Relaxed structures: P63/mmc CaIn2P2(0001) on Pnma YF3(101)

4 cells of CaIn2P2(0001) on 1 of YF3(101), with [1-100] along [010]; the film is strained by −2.2% and −4.5% in the plane and +2.2% along its normal. The learned potential PET-MAD placed the film on the substrate, for up to three pairs of terminations. DFT then relaxed up to 6 Å on each side of the interface, with the rest of the substrate held and the rest of the film rigid, and the same atoms of each slab alone.

The strained slab of P63/mmc CaIn2P2(0001) alone (12 Ca, 24 In and 24 P atoms), relaxed in r2SCAN+rVV10:
60
Lattice="6.835 0 0 0 7.7075 0 0 0 38.4" pbc="T T F"
In 6.532 2.015 6.839
In 3.125 3.422 6.833
In 6.344 5.616 7.956
In 2.925 7.547 7.967
P 1.923 5.373 8.443
P 5.335 0.073 8.474
P 1.782 1.836 8.698
P 5.202 3.622 8.699
Ca 4.073 1.818 10.489
Ca 0.658 3.648 10.485
Ca 4.074 5.571 10.507
Ca 0.651 7.605 10.514
P 6.334 1.774 12.314
P 2.917 3.701 12.314
P 6.334 5.627 12.314
P 2.917 7.554 12.314
In 1.76 1.774 13.543
In 5.178 3.701 13.543
In 1.76 5.627 13.543
In 5.178 7.554 13.543
In 1.76 1.77 16.322
In 5.178 3.697 16.322
In 1.76 5.623 16.322
In 5.178 7.55 16.322
P 6.334 1.769 17.555
P 2.917 3.696 17.555
P 6.334 5.623 17.555
P 2.917 7.55 17.555
Ca 4.062 1.77 19.386
Ca 0.644 3.697 19.386
Ca 4.062 5.624 19.386
Ca 0.644 7.551 19.386
P 1.789 1.769 21.217
P 5.207 3.696 21.217
P 1.789 5.622 21.217
P 5.207 7.549 21.217
In 6.364 1.768 22.45
In 2.946 3.695 22.45
In 6.364 5.622 22.45
In 2.946 7.549 22.45
In 6.364 1.773 25.23
In 2.946 3.7 25.23
In 6.364 5.627 25.23
In 2.946 7.554 25.23
P 1.79 1.774 26.463
P 5.207 3.7 26.463
P 1.79 5.627 26.463
P 5.207 7.554 26.463
Ca 4.054 1.775 28.335
Ca 0.636 3.702 28.335
Ca 4.054 5.629 28.335
Ca 0.636 7.556 28.335
P 6.321 1.774 30.096
P 2.903 3.701 30.096
P 6.321 5.628 30.096
P 2.903 7.555 30.096
In 1.739 1.774 31.396
In 5.156 3.701 31.396
In 1.739 5.628 31.396
In 5.156 7.555 31.396
